Computed properties of K2Ge2H4ICl (Pm)

This crystal was modelled from KGeF2Cl (P21/m; itself a constructed crystal) by replacing 50% of the Cl by I in an ordered pattern, then replacing F by H.

Method
The geometry is from r2SCAN (VASP, 520 eV cutoff) under symmetry constraints. Single-point runs followed with the hybrid HSE06 (VASP). Values from PBEsol (VASP) follow a separate relaxation.

Computing times, on virtual CPUs of a shared Intel Xeon server
Method | k-points | One run
r2SCAN (VASP) | 4×4×4 | not given
r2SCAN (GPAW) | 4×4×4 | 3 min on 4 CPUs
PBEsol (VASP) | 4×4×4 | not given
mTASK (VASP) | 4×4×4 | not given
DD-PBE0 (VASP) | 3×2×2 | not given
HSE06 (VASP) | 3×3×3 | not given
One run is the wall time to compute the 10-atom cell from scratch, at fixed geometry with those k-points, plus any analysis of its bands, orbitals and charges, which differs between methods. One run of DD-PBE0 (VASP) leaves out the run for its permittivity. Semilocal runs correct the energies, forces and stresses of HSE06 (VASP) for a coarse k-mesh, and a single run's time leaves them out.

Spin-orbit coupling is left out of the properties listed below, though the crystal holds I. The formation energy's elemental references include the I2 molecule. The HSE06 k-mesh is coarse, which can put its gap about 0.05 eV off.

Structure
data_K2Ge2H4ICl
_symmetry_space_group_name_H-M 'Pm'
_symmetry_Int_Tables_number 6
_cell_length_a 5.93
_cell_length_b 6.375
_cell_length_c 6.883
_cell_angle_alpha 90
_cell_angle_beta 114.51
_cell_angle_gamma 90
loop_
_atom_site_label
_atom_site_fract_x
_atom_site_fract_y
_atom_site_fract_z
H1 0.4895 0.3227 0.6842
H2 0.5261 0.1791 0.3165
I1 0.034 0.5 0.746
Cl1 0.9338 0 0.2333
K1 0.1617 0.5 0.2922
K2 0.8033 0 0.7228
Ge1 0.5448 0.5 0.8623
Ge2 0.4912 0 0.142

Stability
At 0 K, the machine-learned potential SevenNet-l3i5+D3(BJ) finds a vibration that is very soft or unstable.

Properties
Property | r2SCAN | HSE06 | PBEsol
Band gap (eV) | 2.56 | 3.10 | 2.14
Formation energy (eV/atom) | −0.507 | n/a | −0.447
Volume per atom (Å³) | 23.67 | n/a | 22.60
Harmonic-mean electron mass (m_e) | n/a | n/a | 0.372
Harmonic-mean hole mass (m_e) | 1.82 | 1.73 | 1.57

In r2SCAN the gap is indirect; the valence edge is mainly Ge p, Ge s and H s; the conduction edge is mainly Ge p. The hybrid DD-PBE0 in the program VASP disagrees on the band gap, giving 3.96 eV.